Relaxed structures from a DFT study of an adatom of Sn on free-standing monolayer 2H-MoSe2

They can include metastable forms and reference structures, such as a clean host or a free molecule. Learned potentials proposed many of the starting structures, and made any amorphous part.

A slab (Mo36Se72Sn, charge +2), relaxed in r2SCAN+rVV10:
109
Lattice="19.822 0 0 -9.911 17.1663 0 0 0 19" pbc="T T F"
Se 3.305 1.907 6.935
Se 6.605 1.911 6.901
Se 9.911 1.91 6.884
Se 13.218 1.911 6.901
Se 16.518 1.907 6.935
Se -1.657 4.747 6.927
Se 1.657 4.747 6.927
Se 4.958 4.763 6.901
Se 8.26 4.769 6.881
Se 11.562 4.769 6.881
Se 14.864 4.763 6.901
Se -3.306 7.624 6.89
Se 0 7.611 6.901
Se 3.306 7.624 6.89
Se 6.61 7.628 6.884
Se 9.911 7.628 6.882
Se 13.212 7.627 6.884
Se -4.961 10.491 6.891
Se -1.655 10.488 6.888
Se 1.655 10.488 6.888
Se 4.961 10.491 6.891
Se 8.265 10.49 6.901
Se 11.558 10.49 6.901
Se -6.628 13.357 6.927
Se -3.319 13.36 6.901
Se 0 13.355 6.888
Se 3.319 13.36 6.901
Se 6.628 13.357 6.927
Se 9.911 13.35 6.935
Se -4.971 16.227 6.927
Se -1.655 16.217 6.891
Se 1.656 16.217 6.89
Se 4.971 16.227 6.927
Se 0 1.882 7.016
Se -8.281 16.225 7.016
Se 8.281 16.225 7.016
Mo 9.911 0.004 8.546
Mo 8.265 2.866 8.547
Mo 11.558 2.866 8.547
Mo 6.615 5.724 8.547
Mo 9.911 5.722 8.541
Mo 13.207 5.723 8.547
Mo -1.655 8.58 8.549
Mo 1.655 8.58 8.549
Mo 4.96 8.58 8.546
Mo 8.262 8.575 8.547
Mo 11.561 8.575 8.547
Mo 14.863 8.58 8.546
Mo -3.307 11.443 8.549
Mo 0 11.444 8.544
Mo 3.308 11.442 8.549
Mo -1.653 14.309 8.549
Mo 1.653 14.309 8.549
Mo 3.328 0.033 8.619
Mo 6.618 0.006 8.564
Mo 13.204 0.006 8.564
Mo 16.494 0.033 8.619
Mo 1.693 2.866 8.619
Mo 4.97 2.869 8.579
Mo 14.852 2.869 8.579
Mo 18.129 2.865 8.619
Mo 0 5.712 8.577
Mo 3.315 5.727 8.564
Mo 16.507 5.727 8.564
Mo 6.608 11.431 8.564
Mo 9.911 11.427 8.579
Mo 13.214 11.431 8.564
Mo -4.964 14.31 8.577
Mo 4.964 14.31 8.577
Mo 8.276 14.267 8.619
Mo 11.547 14.267 8.619
Mo 0 -0.001 8.703
Se 6.637 1.916 10.222
Se 9.911 1.911 10.206
Se 13.185 1.916 10.222
Se -1.676 4.808 10.241
Se 1.677 4.808 10.241
Se 4.978 4.789 10.222
Se 8.267 4.773 10.205
Se 11.555 4.773 10.205
Se 14.844 4.789 10.222
Se -3.31 7.642 10.212
Se 0 7.64 10.214
Se 3.311 7.642 10.212
Se 6.611 7.627 10.206
Se 9.911 7.62 10.205
Se 13.211 7.627 10.206
Se -4.947 10.478 10.212
Se -1.65 10.491 10.204
Se 1.65 10.491 10.204
Se 4.948 10.478 10.212
Se 8.252 10.46 10.222
Se 11.57 10.46 10.222
Se -6.585 13.31 10.242
Se -3.294 13.346 10.214
Se 0 13.349 10.204
Se 3.294 13.346 10.214
Se 6.585 13.31 10.242
Se -4.908 16.213 10.242
Se -1.637 16.212 10.212
Se 1.637 16.212 10.212
Se 4.908 16.214 10.241
Se 3.358 1.938 10.277
Se 16.464 1.938 10.277
Se 0 2.024 10.297
Se 9.911 13.288 10.277
Se -8.157 16.153 10.298
Se 8.158 16.154 10.297
Sn 0 0 12.119

A slab (Mo36Se72Sn, net moment 2 μB), relaxed in r2SCAN+rVV10:
109
Lattice="19.822 0 0 -9.911 17.1663 0 0 0 19" pbc="T T F"
Se -0.003 1.918 6.533
Se 3.307 1.918 6.533
Se 6.608 1.908 6.545
Se 9.912 1.907 6.545
Se 13.214 1.907 6.545
Se 16.517 1.908 6.545
Se -1.653 4.772 6.545
Se 1.652 4.769 6.548
Se 4.956 4.772 6.545
Se 8.259 4.77 6.545
Se 11.563 4.769 6.545
Se 14.866 4.769 6.545
Se -3.303 7.63 6.547
Se 0.001 7.63 6.548
Se 3.303 7.63 6.548
Se 6.606 7.63 6.547
Se 9.911 7.629 6.545
Se 13.215 7.629 6.545
Se -4.953 10.488 6.545
Se -1.651 10.491 6.548
Se 1.652 10.491 6.55
Se 4.955 10.491 6.548
Se 8.257 10.489 6.545
Se 11.563 10.49 6.545
Se -6.6 13.344 6.533
Se 9.904 13.344 6.533
Se -3.303 13.351 6.548
Se 0 13.351 6.548
Se 3.303 13.351 6.548
Se 6.607 13.352 6.548
Se -4.945 16.211 6.533
Se -1.649 16.212 6.545
Se 1.652 16.212 6.547
Se 4.952 16.212 6.545
Se 8.249 16.211 6.533
Se -8.259 16.213 6.554
Mo 3.332 0.017 8.186
Mo 9.911 0.001 8.203
Mo 13.214 0.001 8.203
Mo 19.793 0.017 8.187
Mo -1.65 2.864 8.2
Mo 1.652 2.854 8.2
Mo 4.954 2.864 8.2
Mo 8.26 2.862 8.201
Mo 11.563 2.861 8.202
Mo 14.865 2.862 8.202
Mo -3.304 5.722 8.203
Mo -0.001 5.722 8.204
Mo 3.305 5.722 8.204
Mo 6.608 5.723 8.203
Mo 9.911 5.722 8.202
Mo 13.215 5.722 8.203
Mo -4.956 8.583 8.203
Mo -1.651 8.583 8.206
Mo 1.652 8.583 8.206
Mo 4.955 8.584 8.206
Mo 8.259 8.583 8.204
Mo 11.563 8.582 8.202
Mo -6.604 11.444 8.2
Mo -3.304 11.443 8.204
Mo 0 11.445 8.206
Mo 3.304 11.445 8.206
Mo 6.608 11.443 8.204
Mo 9.908 11.444 8.201
Mo -4.961 14.309 8.2
Mo -1.651 14.307 8.204
Mo 1.652 14.305 8.205
Mo 4.955 14.307 8.204
Mo 8.265 14.309 8.2
Mo 11.563 14.273 8.187
Mo -3.302 17.164 8.2
Mo 6.606 17.164 8.2
Se -8.259 16.213 9.816
Se -0.003 1.906 9.861
Se 3.307 1.906 9.861
Se 6.608 1.908 9.857
Se 9.911 1.908 9.86
Se 13.214 1.908 9.86
Se 16.518 1.908 9.857
Se -1.653 4.768 9.861
Se 1.652 4.764 9.859
Se 4.957 4.768 9.861
Se 8.26 4.768 9.86
Se 11.563 4.769 9.859
Se 14.866 4.768 9.86
Se -3.304 7.629 9.861
Se 0 7.629 9.863
Se 3.304 7.629 9.863
Se 6.608 7.629 9.861
Se 9.912 7.629 9.86
Se 13.214 7.629 9.86
Se -4.956 10.49 9.861
Se -1.653 10.491 9.863
Se 1.652 10.491 9.863
Se 4.956 10.491 9.863
Se 8.26 10.49 9.861
Se 11.563 10.49 9.858
Se -6.61 13.35 9.861
Se -3.308 13.354 9.859
Se -0.001 13.352 9.863
Se 3.304 13.353 9.863
Se 6.612 13.354 9.859
Se 9.914 13.35 9.861
Se -4.955 16.216 9.861
Se -1.651 16.214 9.86
Se 1.652 16.214 9.861
Se 4.955 16.214 9.86
Se 8.259 16.216 9.861
Sn -8.255 16.207 12.467

A slab (Mo36Se72Sn), relaxed in r2SCAN+rVV10:
109
Lattice="19.822 0 0 -9.911 17.1663 0 0 0 19" pbc="T T F"
Se 9.912 13.333 6.735
Se 0.001 1.908 6.764
Se 3.303 1.901 6.785
Se 6.607 1.905 6.782
Se 9.912 1.905 6.778
Se 13.216 1.905 6.781
Se 16.52 1.902 6.785
Se -1.653 4.765 6.775
Se 1.654 4.765 6.776
Se 4.956 4.764 6.775
Se 8.259 4.764 6.772
Se 11.564 4.764 6.772
Se 14.867 4.764 6.775
Se -3.302 7.627 6.773
Se 0.001 7.628 6.773
Se 3.303 7.627 6.773
Se 6.606 7.626 6.769
Se 9.912 7.624 6.766
Se 13.217 7.626 6.769
Se -4.952 10.49 6.771
Se -1.651 10.492 6.776
Se 1.652 10.492 6.776
Se 4.953 10.49 6.771
Se 8.259 10.487 6.768
Se 11.564 10.487 6.768
Se -6.608 13.351 6.779
Se -3.308 13.356 6.785
Se 0.001 13.353 6.781
Se 3.31 13.356 6.784
Se 6.609 13.351 6.779
Se -8.257 16.209 6.811
Se -4.956 16.219 6.787
Se -1.652 16.212 6.783
Se 1.653 16.212 6.782
Se 4.957 16.219 6.787
Se 8.258 16.209 6.811
Mo 0 0.041 8.448
Mo 6.612 0 8.443
Mo 9.912 0 8.438
Mo 13.212 0 8.443
Mo -1.642 2.859 8.436
Mo 1.643 2.859 8.436
Mo 4.957 2.863 8.439
Mo 8.261 2.861 8.435
Mo 11.563 2.861 8.434
Mo 14.867 2.863 8.439
Mo 0.001 5.722 8.431
Mo 3.306 5.72 8.431
Mo 6.608 5.721 8.429
Mo 9.912 5.72 8.427
Mo 13.215 5.721 8.429
Mo 16.517 5.721 8.431
Mo -4.955 8.581 8.428
Mo -1.651 8.582 8.431
Mo 1.652 8.582 8.431
Mo 4.956 8.581 8.428
Mo 8.261 8.577 8.423
Mo 11.562 8.577 8.423
Mo -3.305 11.442 8.434
Mo 0.001 11.444 8.435
Mo 3.306 11.442 8.434
Mo 6.607 11.436 8.428
Mo 9.912 11.45 8.423
Mo 13.216 11.436 8.428
Mo -4.959 14.315 8.442
Mo -1.651 14.304 8.44
Mo 1.653 14.305 8.44
Mo 4.96 14.315 8.442
Mo 8.306 14.259 8.424
Mo 11.518 14.259 8.424
Mo 3.324 0.013 8.454
Mo 16.499 0.013 8.453
Se 0.001 1.92 10.113
Se 3.306 1.921 10.103
Se 6.612 1.912 10.096
Se 9.912 1.91 10.093
Se 13.211 1.912 10.096
Se 16.518 1.921 10.103
Se -1.65 4.773 10.092
Se 1.652 4.773 10.092
Se 4.958 4.774 10.091
Se 8.261 4.771 10.088
Se 11.562 4.771 10.088
Se 14.865 4.774 10.09
Se -3.304 7.629 10.087
Se 0.001 7.629 10.088
Se 3.305 7.629 10.087
Se 6.61 7.629 10.084
Se 9.912 7.628 10.082
Se 13.213 7.629 10.084
Se -4.957 10.485 10.089
Se -1.652 10.488 10.09
Se 1.653 10.488 10.09
Se 4.958 10.486 10.089
Se 8.262 10.484 10.083
Se 11.561 10.484 10.083
Se -6.623 13.341 10.083
Se -3.307 13.348 10.094
Se 0.001 13.348 10.096
Se 3.309 13.349 10.094
Se 6.624 13.341 10.083
Se 9.912 13.345 10.128
Se -8.26 16.193 10.116
Se -4.939 16.214 10.107
Se -1.646 16.212 10.098
Se 1.648 16.212 10.098
Se 4.941 16.214 10.106
Se 8.26 16.192 10.115
Sn 9.91 16.248 12.265

A slab (Mo36Se72Sn, charge +1, net moment 1 μB), relaxed in r2SCAN+rVV10:
109
Lattice="19.822 0 0 -9.911 17.1663 0 0 0 19" pbc="T T F"
Se 6.607 1.905 6.745
Se 9.911 1.906 6.737
Se 13.215 1.905 6.745
Se -1.653 4.76 6.741
Se 1.654 4.761 6.742
Se 4.958 4.764 6.736
Se 8.26 4.764 6.731
Se 11.563 4.764 6.731
Se 14.866 4.763 6.736
Se -3.304 7.627 6.731
Se 0 7.625 6.732
Se 3.305 7.627 6.731
Se 6.608 7.626 6.729
Se 9.911 7.625 6.728
Se 13.215 7.627 6.729
Se -4.956 10.491 6.736
Se -1.653 10.494 6.734
Se 1.654 10.493 6.734
Se 4.957 10.491 6.736
Se 8.26 10.488 6.738
Se 11.563 10.488 6.738
Se -3.31 13.359 6.747
Se 0 13.356 6.74
Se 3.311 13.359 6.748
Se -1.653 16.214 6.744
Se 1.654 16.214 6.744
Se 0 1.9 6.76
Se 3.308 1.903 6.756
Se 16.515 1.903 6.756
Se 9.911 13.343 6.751
Se -6.611 13.353 6.756
Se 6.612 13.353 6.756
Se -8.257 16.213 6.795
Se -4.96 16.221 6.761
Se 4.961 16.221 6.762
Se 8.258 16.214 6.795
Mo 0 0.02 8.439
Mo 3.323 0.02 8.435
Mo 6.614 0.003 8.41
Mo 9.912 0.002 8.4
Mo 13.21 0.003 8.41
Mo 16.499 0.019 8.434
Mo 1.657 2.861 8.411
Mo 4.962 2.866 8.407
Mo 8.262 2.862 8.396
Mo 11.561 2.862 8.396
Mo 14.861 2.866 8.407
Mo 18.167 2.862 8.411
Mo 0 5.72 8.395
Mo 3.308 5.722 8.394
Mo 6.61 5.721 8.389
Mo 9.912 5.72 8.387
Mo 13.213 5.721 8.389
Mo 16.515 5.722 8.393
Mo -1.652 8.582 8.388
Mo 1.653 8.582 8.388
Mo 4.957 8.58 8.389
Mo 8.26 8.575 8.389
Mo 11.562 8.576 8.389
Mo 14.866 8.58 8.389
Mo -3.305 11.443 8.396
Mo 0.001 11.445 8.393
Mo 3.306 11.443 8.396
Mo 6.607 11.436 8.402
Mo 9.911 11.431 8.404
Mo 13.216 11.436 8.402
Mo -4.96 14.309 8.414
Mo -1.652 14.307 8.402
Mo 1.652 14.307 8.402
Mo 4.96 14.31 8.415
Mo 8.272 14.275 8.424
Mo 11.551 14.274 8.424
Se 8.263 4.772 10.049
Se 11.561 4.772 10.049
Se -3.304 7.631 10.047
Se 0 7.632 10.047
Se 3.305 7.631 10.048
Se 6.608 7.625 10.047
Se 9.912 7.622 10.047
Se 13.214 7.626 10.047
Se -1.65 10.487 10.049
Se 1.651 10.487 10.049
Se 0 1.94 10.08
Se 3.32 1.933 10.079
Se 6.619 1.915 10.063
Se 9.912 1.911 10.056
Se 13.204 1.915 10.063
Se 16.503 1.933 10.078
Se -1.655 4.781 10.057
Se 1.656 4.781 10.057
Se 4.963 4.78 10.055
Se 14.86 4.78 10.055
Se -4.951 10.48 10.053
Se 4.952 10.48 10.054
Se 8.257 10.47 10.056
Se 11.566 10.47 10.056
Se -6.6 13.329 10.07
Se -3.3 13.347 10.06
Se 0 13.347 10.056
Se 3.3 13.347 10.06
Se 6.601 13.329 10.071
Se 9.912 13.314 10.084
Se -8.237 16.188 10.08
Se -4.93 16.215 10.077
Se -1.643 16.212 10.062
Se 1.644 16.212 10.062
Se 4.931 16.214 10.077
Se 8.239 16.188 10.08
Sn 9.911 16.347 12.272

A slab (Mo36Se72Sn, charge +2), relaxed in HSE06:
109
Lattice="19.6876 0 0 -9.8438 17.05 0 0 0 19" pbc="T T F"
Se 3.279 1.894 6.938
Se 6.557 1.898 6.897
Se 9.843 1.897 6.878
Se 13.129 1.898 6.898
Se 16.407 1.894 6.938
Se -1.646 4.713 6.928
Se 1.644 4.713 6.927
Se 4.922 4.731 6.897
Se 8.203 4.737 6.875
Se 11.483 4.736 6.875
Se 14.764 4.731 6.897
Se -3.284 7.572 6.885
Se -0.001 7.558 6.897
Se 3.282 7.572 6.885
Se 6.564 7.577 6.878
Se 9.843 7.578 6.875
Se 13.122 7.577 6.878
Se -4.929 10.422 6.885
Se -1.645 10.418 6.882
Se 1.643 10.418 6.882
Se 4.927 10.422 6.885
Se 8.208 10.422 6.897
Se 11.478 10.422 6.897
Se -6.586 13.269 6.927
Se -3.299 13.272 6.897
Se -0.001 13.265 6.882
Se 3.298 13.272 6.897
Se 6.584 13.269 6.927
Se 9.843 13.263 6.938
Se -4.941 16.119 6.928
Se -1.646 16.108 6.886
Se 1.645 16.108 6.886
Se 4.94 16.119 6.928
Se -0.001 1.866 7.023
Se -8.229 16.117 7.023
Se 8.228 16.117 7.023
Mo 9.843 0.004 8.533
Mo 8.208 2.847 8.534
Mo 11.479 2.847 8.534
Mo 6.569 5.686 8.533
Mo 9.843 5.684 8.526
Mo 13.117 5.686 8.534
Mo -1.644 8.523 8.536
Mo 1.643 8.523 8.536
Mo 4.925 8.523 8.532
Mo 8.204 8.518 8.533
Mo 11.482 8.518 8.533
Mo 14.761 8.523 8.533
Mo -3.286 11.366 8.536
Mo -0.001 11.367 8.53
Mo 3.284 11.366 8.536
Mo -1.642 14.212 8.536
Mo 1.641 14.212 8.536
Mo 3.304 0.033 8.616
Mo 6.572 0.006 8.553
Mo 13.114 0.006 8.554
Mo 16.382 0.032 8.616
Mo 1.68 2.847 8.615
Mo 4.935 2.85 8.569
Mo 14.752 2.85 8.57
Mo 18.006 2.847 8.616
Mo -0.001 5.673 8.568
Mo 3.291 5.69 8.553
Mo 16.395 5.69 8.553
Mo 6.561 11.355 8.553
Mo 9.843 11.351 8.569
Mo 13.124 11.355 8.553
Mo -4.932 14.214 8.569
Mo 4.93 14.214 8.569
Mo 8.218 14.171 8.615
Mo 11.468 14.171 8.615
Mo -0.001 0 8.707
Se 6.593 1.904 10.203
Se 9.843 1.899 10.185
Se 13.093 1.904 10.203
Se 8.211 4.742 10.183
Se 11.475 4.741 10.183
Se -1.667 4.78 10.227
Se 1.665 4.78 10.226
Se 4.945 4.759 10.202
Se 14.741 4.759 10.203
Se -3.289 7.593 10.192
Se -0.001 7.591 10.195
Se 3.288 7.593 10.192
Se 6.565 7.576 10.184
Se 9.843 7.568 10.183
Se 13.121 7.576 10.184
Se -4.914 10.406 10.192
Se -1.639 10.421 10.183
Se 1.638 10.421 10.183
Se 4.912 10.406 10.192
Se 8.194 10.388 10.202
Se 11.491 10.388 10.203
Se -6.539 13.218 10.226
Se 6.537 13.217 10.227
Se -3.271 13.255 10.195
Se -0.001 13.259 10.183
Se 3.269 13.255 10.195
Se -4.873 16.103 10.227
Se -1.625 16.102 10.192
Se 1.624 16.102 10.192
Se 4.871 16.103 10.227
Se 3.338 1.928 10.263
Se 16.348 1.928 10.264
Se 0 2.015 10.289
Se 9.843 13.194 10.263
Se -8.1 16.043 10.289
Se 8.099 16.042 10.289
Sn -0.001 0.001 12.125

A slab (Mo36Se72Sn, charge +1, net moment 1 μB), relaxed in HSE06:
109
Lattice="19.6876 0 0 -9.8438 17.05 0 0 0 19" pbc="T T F"
Se 0 1.89 6.737
Se 3.287 1.89 6.737
Se 6.563 1.894 6.727
Se 9.844 1.895 6.721
Se 13.125 1.894 6.727
Se 16.401 1.89 6.737
Se -1.643 4.731 6.723
Se 1.643 4.731 6.723
Se 4.924 4.733 6.72
Se 8.204 4.733 6.716
Se 11.484 4.733 6.716
Se 14.764 4.733 6.72
Se -3.281 7.576 6.715
Se 0 7.576 6.716
Se 3.282 7.577 6.715
Se 6.563 7.575 6.714
Se 9.844 7.574 6.713
Se 13.126 7.575 6.714
Se -4.922 10.42 6.719
Se -1.642 10.423 6.718
Se 1.642 10.423 6.718
Se 4.923 10.42 6.719
Se 8.203 10.416 6.72
Se 11.485 10.416 6.72
Se -6.566 13.262 6.735
Se -3.287 13.268 6.729
Se 0 13.266 6.723
Se 3.288 13.268 6.729
Se 6.567 13.262 6.735
Se 9.844 13.253 6.729
Se -4.926 16.112 6.742
Se -1.642 16.105 6.726
Se 1.642 16.105 6.726
Se 4.926 16.112 6.742
Se -8.2 16.105 6.771
Se 8.2 16.105 6.771
Mo 0 0.021 8.405
Mo 3.299 0.018 8.408
Mo 6.568 0.003 8.384
Mo 9.844 0.003 8.375
Mo 13.12 0.003 8.384
Mo 16.389 0.017 8.408
Mo 1.644 2.843 8.383
Mo 4.927 2.847 8.382
Mo 8.205 2.844 8.373
Mo 11.483 2.844 8.373
Mo 14.761 2.847 8.381
Mo 18.044 2.843 8.383
Mo 0 5.683 8.37
Mo 3.284 5.684 8.37
Mo 6.565 5.683 8.367
Mo 9.844 5.682 8.366
Mo 13.123 5.683 8.367
Mo 16.404 5.684 8.37
Mo -4.922 8.523 8.366
Mo -1.641 8.525 8.366
Mo 1.641 8.525 8.366
Mo 4.923 8.523 8.366
Mo 8.204 8.519 8.366
Mo 11.485 8.519 8.366
Mo -3.283 11.367 8.372
Mo 0 11.368 8.369
Mo 3.284 11.367 8.372
Mo 6.562 11.36 8.376
Mo 9.844 11.355 8.377
Mo 13.127 11.36 8.376
Mo -4.926 14.213 8.387
Mo -1.64 14.211 8.376
Mo 1.641 14.211 8.376
Mo 4.927 14.214 8.387
Mo 8.215 14.181 8.394
Mo 11.473 14.181 8.394
Se 0 1.925 10.042
Se 3.295 1.921 10.044
Se 6.572 1.902 10.031
Se 9.844 1.898 10.025
Se 13.116 1.902 10.031
Se 16.392 1.921 10.043
Se -1.643 4.748 10.024
Se 1.644 4.748 10.024
Se 4.928 4.748 10.024
Se 8.206 4.74 10.02
Se 11.482 4.74 10.02
Se 14.76 4.747 10.024
Se -3.281 7.58 10.018
Se 0 7.581 10.017
Se 3.282 7.58 10.018
Se 6.563 7.576 10.018
Se 9.844 7.573 10.017
Se 13.125 7.576 10.017
Se -4.918 10.411 10.022
Se -1.64 10.418 10.019
Se 1.64 10.418 10.019
Se 4.918 10.411 10.022
Se 8.2 10.403 10.023
Se 11.488 10.402 10.023
Se -6.556 13.241 10.035
Se 6.557 13.241 10.035
Se 9.844 13.228 10.046
Se -3.278 13.258 10.027
Se 0 13.259 10.024
Se 3.278 13.258 10.027
Se -8.192 16.082 10.042
Se -4.898 16.104 10.043
Se -1.632 16.103 10.03
Se 1.633 16.103 10.03
Se 4.898 16.104 10.043
Se 8.192 16.082 10.042
Sn 9.844 16.224 12.287

A slab (Mo36Se72Sn, net moment 2 μB), relaxed in HSE06:
109
Lattice="19.6876 0 0 -9.8438 17.05 0 0 0 19" pbc="T T F"
Se -0.002 1.902 6.523
Se 3.284 1.902 6.522
Se 6.563 1.894 6.53
Se 9.844 1.894 6.528
Se 13.125 1.894 6.529
Se 16.406 1.894 6.531
Se -1.641 4.738 6.53
Se 1.641 4.735 6.533
Se 4.922 4.738 6.53
Se 8.203 4.736 6.528
Se 11.485 4.736 6.529
Se 14.766 4.736 6.529
Se -3.28 7.578 6.531
Se 0.001 7.578 6.532
Se 3.281 7.578 6.532
Se 6.562 7.578 6.531
Se 9.844 7.578 6.529
Se 13.126 7.577 6.529
Se -4.92 10.418 6.53
Se -1.64 10.42 6.532
Se 1.641 10.419 6.533
Se 4.922 10.42 6.532
Se 8.202 10.418 6.53
Se 11.485 10.419 6.53
Se -6.557 13.255 6.523
Se -3.282 13.261 6.533
Se 0 13.26 6.532
Se 3.282 13.261 6.532
Se 6.564 13.262 6.534
Se 9.839 13.255 6.523
Se -8.203 16.103 6.543
Se -4.914 16.101 6.522
Se -1.638 16.102 6.53
Se 1.641 16.102 6.531
Se 4.92 16.102 6.53
Se 8.196 16.101 6.523
Mo 3.307 0.014 8.172
Mo 9.844 0 8.18
Mo 13.125 0 8.18
Mo 19.663 0.014 8.172
Mo -1.639 2.844 8.18
Mo 1.641 2.836 8.18
Mo 4.921 2.844 8.179
Mo 8.204 2.842 8.178
Mo 11.485 2.841 8.179
Mo 14.765 2.842 8.179
Mo -3.282 5.683 8.18
Mo -0.001 5.683 8.182
Mo 3.283 5.683 8.182
Mo 6.563 5.683 8.18
Mo 9.844 5.683 8.179
Mo 13.125 5.683 8.179
Mo -4.922 8.524 8.18
Mo -1.64 8.525 8.182
Mo 1.641 8.524 8.182
Mo 4.922 8.525 8.182
Mo 8.204 8.524 8.18
Mo 11.485 8.523 8.179
Mo -6.559 11.366 8.179
Mo -3.282 11.365 8.182
Mo 0 11.367 8.182
Mo 3.282 11.367 8.182
Mo 6.563 11.365 8.182
Mo 9.841 11.366 8.179
Mo -4.927 14.211 8.18
Mo -1.64 14.209 8.181
Mo 1.641 14.208 8.182
Mo 4.921 14.209 8.182
Mo 8.208 14.211 8.181
Mo 11.485 14.179 8.172
Mo -3.279 17.047 8.179
Mo 6.561 17.047 8.18
Se -0.003 1.895 9.834
Se 3.285 1.895 9.834
Se 6.564 1.895 9.828
Se 9.844 1.895 9.829
Se 13.125 1.895 9.829
Se 16.405 1.895 9.829
Se -1.642 4.737 9.831
Se 1.641 4.733 9.83
Se 4.924 4.737 9.831
Se 8.204 4.736 9.829
Se 11.485 4.736 9.828
Se 14.765 4.736 9.829
Se -3.282 7.577 9.831
Se 0 7.577 9.832
Se 3.282 7.577 9.832
Se 6.563 7.577 9.83
Se 9.845 7.577 9.829
Se 13.125 7.577 9.829
Se -4.922 10.417 9.831
Se -1.641 10.419 9.832
Se 1.641 10.419 9.832
Se 4.923 10.419 9.832
Se 8.203 10.417 9.831
Se 11.485 10.418 9.829
Se -6.564 13.258 9.834
Se -3.284 13.263 9.83
Se 0 13.261 9.832
Se 3.282 13.261 9.832
Se 6.565 13.263 9.83
Se 9.846 13.258 9.834
Se -8.202 16.103 9.8
Se -4.92 16.106 9.834
Se -1.639 16.104 9.831
Se 1.641 16.103 9.83
Se 4.92 16.104 9.831
Se 8.201 16.106 9.835
Sn -8.205 16.099 12.478

A slab (Mo36Se72Sn, charge -1, net moment 3 μB), relaxed in r2SCAN+rVV10:
109
Lattice="19.822 0 0 -9.911 17.1663 0 0 0 19" pbc="T T F"
Se -0.004 1.917 6.539
Se 3.307 1.916 6.538
Se 6.609 1.907 6.548
Se 9.911 1.907 6.547
Se 13.214 1.906 6.548
Se 16.518 1.908 6.549
Se -1.653 4.771 6.548
Se 4.955 4.772 6.548
Se 8.259 4.768 6.547
Se 11.563 4.768 6.548
Se 14.866 4.769 6.548
Se -3.302 7.63 6.549
Se 6.607 7.629 6.549
Se 9.91 7.629 6.547
Se 13.215 7.628 6.548
Se -4.953 10.487 6.548
Se 8.257 10.487 6.549
Se 11.564 10.489 6.549
Se -6.6 13.343 6.538
Se 9.904 13.344 6.538
Se -4.946 16.21 6.537
Se -1.649 16.21 6.548
Se 1.652 16.211 6.55
Se 4.952 16.212 6.549
Se 8.249 16.21 6.539
Se 1.652 4.768 6.552
Se 0 7.63 6.551
Se 3.303 7.629 6.55
Se -1.651 10.49 6.551
Se 1.652 10.49 6.552
Se 4.954 10.49 6.551
Se 3.303 13.35 6.551
Se -3.304 13.351 6.552
Se -0.001 13.351 6.551
Se 6.607 13.351 6.551
Se -8.258 16.213 6.563
Mo 3.336 0.018 8.191
Mo 9.911 0 8.204
Mo 13.213 0 8.204
Mo 19.792 0.018 8.192
Mo -1.651 2.865 8.202
Mo 1.652 2.854 8.202
Mo 4.955 2.864 8.201
Mo 8.26 2.861 8.202
Mo 11.563 2.86 8.203
Mo 14.864 2.861 8.203
Mo -3.304 5.723 8.204
Mo -0.002 5.722 8.205
Mo 3.305 5.722 8.205
Mo 6.608 5.721 8.203
Mo 9.911 5.721 8.202
Mo 13.214 5.721 8.203
Mo -4.955 8.581 8.204
Mo -1.652 8.582 8.206
Mo 1.652 8.582 8.206
Mo 4.954 8.582 8.205
Mo 8.259 8.581 8.203
Mo 11.562 8.581 8.202
Mo -6.603 11.443 8.201
Mo -3.304 11.442 8.205
Mo 0 11.444 8.207
Mo 3.304 11.444 8.206
Mo 6.607 11.443 8.205
Mo 9.909 11.443 8.201
Mo -4.961 14.309 8.202
Mo -1.651 14.306 8.205
Mo 1.651 14.304 8.206
Mo 4.955 14.304 8.205
Mo 8.263 14.307 8.202
Mo 11.564 14.269 8.191
Mo -3.301 17.163 8.201
Mo 6.605 17.164 8.202
Se -8.258 16.212 9.81
Se -0.004 1.909 9.861
Se 3.308 1.907 9.861
Se 6.609 1.908 9.856
Se 9.91 1.908 9.858
Se 13.214 1.907 9.858
Se 16.518 1.909 9.857
Se -1.654 4.769 9.86
Se 1.652 4.764 9.857
Se 4.956 4.769 9.859
Se 8.26 4.767 9.858
Se 11.563 4.768 9.857
Se 14.865 4.768 9.858
Se -3.304 7.629 9.86
Se -0.001 7.629 9.861
Se 3.304 7.627 9.861
Se 6.608 7.628 9.859
Se 9.911 7.628 9.858
Se 13.214 7.628 9.858
Se -4.956 10.488 9.859
Se -1.653 10.49 9.861
Se 1.652 10.49 9.861
Se 4.955 10.49 9.861
Se 8.259 10.488 9.858
Se 11.564 10.489 9.856
Se -6.608 13.347 9.861
Se 9.912 13.347 9.86
Se -3.307 13.353 9.857
Se -0.001 13.352 9.861
Se 3.304 13.351 9.861
Se 6.611 13.353 9.858
Se -4.953 16.216 9.861
Se -1.651 16.212 9.859
Se 1.652 16.213 9.859
Se 4.953 16.213 9.859
Se 8.256 16.214 9.861
Sn -8.242 16.202 12.463
